Relaxed surfaces of SiGe2N4 (P21/m)

Miller indices refer to the conventional cell with roughly a = 7.9 Å, b = 3.0 Å, c = 7.9 Å, beta = 120.0°. A slab's termination, or an adsorbate's site, needn't be the most stable one. Unless it was free, the lattice is the bulk crystal's, which may come from another functional.

A (101) slab (12 Ge, 24 N and 6 Si atoms), relaxed in r2SCAN:
42
Lattice="3.0185 0 0 0 13.7326 0 0 0 25.702" pbc="T T F"
N 2.264 1.684 7.175
N 0.755 12.669 7.412
Ge 2.264 0.019 7.458
N 0.755 4.005 8.127
Si 2.264 3.016 8.205
N 0.755 9.289 8.316
Ge 0.755 11.183 8.607
N 2.264 6.632 9.077
Ge 2.264 8.508 9.11
Ge 0.755 5.538 9.267
N 2.264 11.529 9.578
N 2.264 2.451 9.889
Si 0.755 2.86 10.674
N 0.755 4.604 10.864
N 2.264 9.118 10.881
Si 2.264 10.815 11.18
N 0.755 11.317 11.926
N 0.755 2.129 12.237
N 0.755 7.053 12.436
Ge 2.264 8.05 12.36
Ge 0.755 5.222 12.568
Ge 2.264 1.624 13.134
Ge 0.755 12.529 13.342
N 2.264 13.526 13.266
N 2.264 4.717 13.465
N 2.264 9.261 13.776
Si 0.755 9.763 14.522
N 2.264 2.242 14.838
N 0.755 11.46 14.821
Si 2.264 3.986 15.028
N 0.755 4.395 15.813
N 0.755 9.049 16.124
Ge 2.264 1.308 16.435
N 0.755 0.214 16.625
Ge 0.755 12.071 16.592
Ge 2.264 9.395 17.095
N 2.264 11.289 17.386
Si 0.755 3.83 17.497
N 2.264 2.841 17.575
Ge 0.755 6.827 18.244
N 2.264 7.909 18.29
N 0.755 5.162 18.527

A (101) slab (12 Ge, 24 N and 6 Si atoms), relaxed in r2SCAN with the first 18 atoms held:
42
Lattice="3.0185 0 0 0 13.7326 0 0 0 25.3789" pbc="T T F"
N 0.755 4.547 10.555
N 0.755 8.978 10.887
N 0.755 0.209 11.007
Ge 2.264 1.231 10.99
Ge 0.755 12.116 11.229
Ge 2.264 8.503 11.798
Ge 0.755 5.655 12.038
N 2.264 6.678 12.021
N 2.264 11.641 12.14
N 2.264 2.34 12.472
Si 0.755 2.809 13.248
N 0.755 4.519 13.478
N 2.264 9.213 13.486
Si 2.264 10.924 13.716
N 0.755 11.393 14.492
N 0.755 2.091 14.824
N 0.755 7.055 14.943
Ge 2.264 8.077 14.926
Ge 2.264 8.456 6.624
N 0.755 2.35 6.861
N 0.755 7.231 6.901
Ge 2.264 1.913 7.639
Ge 0.755 5.733 7.761
N 2.264 13.603 7.911
N 2.264 4.933 8.318
N 2.264 9.241 8.506
Ge 0.755 12.844 8.461
Si 0.755 9.644 9.263
N 2.264 2.341 9.538
N 0.755 11.418 9.539
Si 2.264 4.008 9.842
Ge 0.755 5.219 15.192
Ge 2.264 1.704 15.781
N 2.264 13.611 15.801
Ge 0.755 12.666 16.046
N 2.264 4.81 16.093
N 2.264 9.276 16.355
Si 0.755 10.117 16.623
N 0.755 11.526 17.425
N 2.264 2.301 17.511
Si 2.264 4.021 17.679
N 0.755 4.282 18.385

A (001) slab (16 Ge, 32 N and 8 Si atoms), relaxed in r2SCAN with the first 18 atoms held:
56
Lattice="6.037 0 0 3.0185 7.8971 0 0 0 27.1355" pbc="T T F"
Ge 3.773 4.182 12.168
Ge 6.792 4.182 12.168
N 2.264 0.092 12.686
N 5.282 0.092 12.686
N 2.264 5.06 12.693
N 5.282 5.06 12.693
N 3.773 2.483 12.901
N 6.792 2.483 12.901
Si 2.264 1.689 13.34
Si 5.282 1.689 13.34
Ge 5.282 6.532 13.796
Ge 8.301 6.532 13.796
N 3.773 6.489 14.822
N 6.792 6.489 14.822
N 2.264 1.526 15.063
N 5.282 1.526 15.063
Ge 0.755 1.483 16.09
Ge 3.773 1.483 16.09
Ge 5.282 3.646 6.99
Ge 2.264 3.483 7.713
N 3.815 2.667 7.948
N 6.75 2.666 7.948
N 2.264 5.237 8.197
N 5.282 5.303 8.172
Ge 3.826 5.383 9.237
Ge 6.738 5.382 9.237
Si 3.795 2.334 9.684
Si 6.769 2.334 9.684
N 2.264 1.525 10.085
N 5.282 1.505 10.088
N 3.771 6.858 10.319
N 6.794 6.857 10.319
N 3.778 3.913 10.375
N 6.787 3.913 10.375
Ge 5.282 7.739 10.855
Ge 8.3 7.72 10.865
Si 6.791 6.333 16.567
Si 3.773 6.352 16.552
N 0.755 0.066 17.138
N 3.773 0.032 17.16
N 2.275 5.662 17.185
N 5.271 5.662 17.185
N 3.773 2.803 17.297
N 6.792 2.846 17.523
Ge 2.355 2.783 18.457
Ge 5.191 2.784 18.457
Ge 0.755 0.37 18.95
Ge 3.774 0.202 18.992
Si 2.366 5.644 18.967
Si 5.18 5.644 18.967
N 2.298 1.197 19.459
N 5.249 1.197 19.459
N 6.792 6.231 19.466
N 3.773 6.547 19.468
N 2.993 4.125 19.567
N 4.553 4.125 19.567

A (10-1) slab (8 Ge, 16 N and 4 Si atoms), relaxed in r2SCAN with the first 8 atoms held:
28
Lattice="3.0185 0 0 0 7.8736 0 0 0 27.2227" pbc="T T F"
Si 2.264 3.724 12.227
N 0.755 0.028 12.688
N 0.755 2.95 12.7
N 2.264 5.303 12.936
Ge 0.755 6.217 13.406
Ge 0.755 1.474 13.816
N 2.264 1.496 14.838
N 0.755 6.449 15.231
Ge 0.755 4.258 7.36
N 2.264 5.203 7.934
N 0.755 2.635 8.35
Ge 2.264 2.503 9.391
Ge 2.264 5.61 9.772
N 0.755 6.547 10.218
N 2.264 1.011 10.472
N 2.264 3.948 10.534
Si 0.755 0.239 10.967
Ge 2.264 6.504 16.273
Ge 2.264 1.813 16.647
N 2.264 0.117 17.31
N 0.755 2.619 17.286
N 2.264 5.328 17.731
Si 0.755 5.359 18.686
Si 2.264 7.773 19.051
Ge 0.755 2.497 19.239
N 0.755 6.965 19.414
N 2.264 1.52 19.652
N 0.755 4.158 19.884

A (10-2) slab (12 Ge, 24 N and 6 Si atoms), relaxed in r2SCAN:
42
Lattice="3.0185 0 0 0 13.6306 0 0 0 25.7017" pbc="T T F"
N 2.264 1.516 7.055
Si 2.264 13.581 7.336
N 0.755 12.633 7.374
Ge 2.264 2.975 8.074
N 0.755 4.109 8.07
N 0.755 9.175 8.322
Ge 0.755 11.089 8.546
N 2.264 6.468 9.066
Ge 2.264 8.367 9.098
Si 0.755 5.47 9.223
N 2.264 11.484 9.497
N 2.264 2.214 9.816
Ge 0.755 2.751 10.685
N 0.755 4.627 10.745
N 2.264 8.942 10.885
Ge 2.264 10.744 11.213
N 0.755 11.33 12.053
Si 2.264 7.954 12.29
N 0.755 2.056 12.379
N 0.755 7.075 12.352
Ge 0.755 5.235 12.457
Ge 2.264 1.512 13.244
N 2.264 4.691 13.323
Si 0.755 12.424 13.412
N 2.264 13.303 13.35
N 2.264 9.048 13.648
Ge 0.755 9.634 14.489
N 0.755 11.435 14.817
N 2.264 2.12 14.957
Ge 2.264 3.996 15.016
N 0.755 4.533 15.886
N 0.755 8.894 16.205
Si 2.264 1.277 16.479
N 0.755 0.279 16.635
Ge 0.755 12.011 16.604
Ge 2.264 9.289 17.156
N 2.264 11.203 17.38
N 2.264 2.639 17.631
Ge 0.755 3.772 17.628
N 2.264 7.745 18.328
Si 0.755 6.797 18.366
N 0.755 5.231 18.647
